Relaxed structures: Fm-3m NaCl(100) on R-3m LiCoO2(10-14)

2 cells of NaCl(100) on 2 of LiCoO2(10-14), with [010] along [1-210]; the film is strained by +1.6% and +1.0% in the plane and −0.3% along its normal. The learned potential PET-MAD placed the film on the substrate, for up to three pairs of terminations. DFT then relaxed up to 6 Å on each side of the interface, with the rest of the substrate held and the rest of the film rigid, and the same atoms of each slab alone.

The interface (14 Cl, 18 Co, 18 Li, 14 Na and 36 O atoms), relaxed in r2SCAN+rVV10:
100
Lattice="5.6061 0 0 0 5.641 0 0 0 50.4" pbc="T T F"
Li 0.001 0.209 7.49
Li 2.804 0.209 7.49
O 1.403 1.705 7.491
O 4.207 1.705 7.491
Co 0.001 2.945 7.595
Co 2.804 2.945 7.595
O 1.403 4.269 7.609
O 4.206 4.269 7.609
O 0 3.083 9.421
O 2.803 3.083 9.421
Li 1.399 1.497 9.498
Li 4.202 1.497 9.498
Co 1.402 4.366 9.528
Co 4.205 4.366 9.528
O 0.001 0.011 9.623
O 2.804 0.011 9.623
Co 0 0.104 11.531
Co 2.803 0.104 11.531
Li 0 2.925 11.531
Li 2.803 2.925 11.531
O 1.401 4.445 11.454
O 4.205 4.445 11.454
O 1.401 1.405 11.608
O 4.205 1.405 11.608
O 0 0.197 13.443
O 2.803 0.197 13.443
Co 1.401 1.497 13.52
Co 4.205 1.497 13.52
Li 1.401 4.318 13.52
Li 4.205 4.318 13.52
O 0 2.798 13.596
O 2.803 2.798 13.596
O 1.401 1.59 15.431
O 4.205 1.59 15.431
Li 0 0.07 15.508
Li 2.803 0.07 15.508
Co 0 2.89 15.508
Co 2.803 2.89 15.508
O 1.401 4.191 15.585
O 4.205 4.191 15.585
O 0 2.983 17.419
O 2.803 2.983 17.419
Li 1.401 1.462 17.496
Li 4.205 1.462 17.496
Co 1.401 4.283 17.496
Co 4.205 4.283 17.496
O 0 5.584 17.573
O 2.803 5.584 17.573
O 1.402 4.375 19.407
O 4.205 4.375 19.407
Co 0 0.033 19.484
Co 2.803 0.035 19.487
Li 0 2.85 19.482
Li 2.803 2.846 19.455
O 1.399 1.333 19.565
O 4.207 1.333 19.565
O 0.001 0.126 21.384
O 2.804 0.126 21.383
Co 1.402 1.417 21.491
Co 4.205 1.417 21.491
Li 1.41 4.256 21.517
Li 4.198 4.255 21.517
O 0.001 2.713 21.628
O 2.804 2.685 21.564
Li 0 5.529 23.297
O 1.409 1.503 23.395
O 4.198 1.503 23.395
Co 2.804 2.852 23.386
Co 0.001 2.806 23.518
O 1.409 4.079 23.533
O 4.199 4.079 23.533
Li 2.804 5.582 23.657
Cl 0.003 2.695 26.035
Na 0.004 5.504 26.155
Na 2.807 2.799 26.325
Cl 2.807 5.625 26.329
Na 0.004 2.734 28.986
Cl 2.807 2.763 29.031
Cl 0.004 5.557 28.98
Na 2.807 5.584 29.035
Cl 0.004 2.748 31.786
Na 2.806 2.748 31.786
Na 0.004 5.569 31.786
Cl 2.806 5.569 31.786
Na 0.004 2.748 34.554
Cl 2.806 2.748 34.554
Cl 0.004 5.569 34.554
Na 2.806 5.569 34.554
Cl 0.004 2.748 37.322
Na 2.806 2.748 37.322
Na 0.004 5.569 37.322
Cl 2.806 5.569 37.322
Cl 2.809 2.748 40.078
Na 0.017 2.756 40.108
Cl 0.006 5.569 40.078
Na 2.82 5.576 40.108
Na 2.812 2.751 42.805
Na 0.009 5.571 42.805
Cl 0.008 2.748 42.907
Cl 2.811 5.569 42.907

The strained slab of Fm-3m NaCl(100) alone (14 Cl and 14 Na atoms), relaxed in r2SCAN+rVV10:
28
Lattice="5.6061 0 0 0 5.641 0 0 0 30.24" pbc="T T F"
Cl 0.01 2.748 6.773
Cl 2.813 5.568 6.767
Na 2.815 2.75 6.877
Na 0.013 5.562 6.871
Na 0.006 2.746 9.567
Cl 2.808 2.749 9.597
Cl 0.006 5.569 9.597
Na 2.809 5.574 9.56
Cl 0.004 2.749 12.352
Na 2.807 2.749 12.352
Na 0.004 5.569 12.352
Cl 2.807 5.569 12.352
Na 0.004 2.749 15.12
Cl 2.807 2.749 15.12
Cl 0.004 5.569 15.12
Na 2.807 5.569 15.12
Cl 0.004 2.749 17.887
Na 2.807 2.749 17.887
Na 0.004 5.569 17.887
Cl 2.807 5.569 17.887
Cl 2.81 2.749 20.643
Cl 0.006 5.569 20.643
Na 0.017 2.756 20.674
Na 2.82 5.577 20.674
Na 2.812 2.751 23.37
Na 0.009 5.572 23.37
Cl 0.008 2.749 23.473
Cl 2.811 5.569 23.473
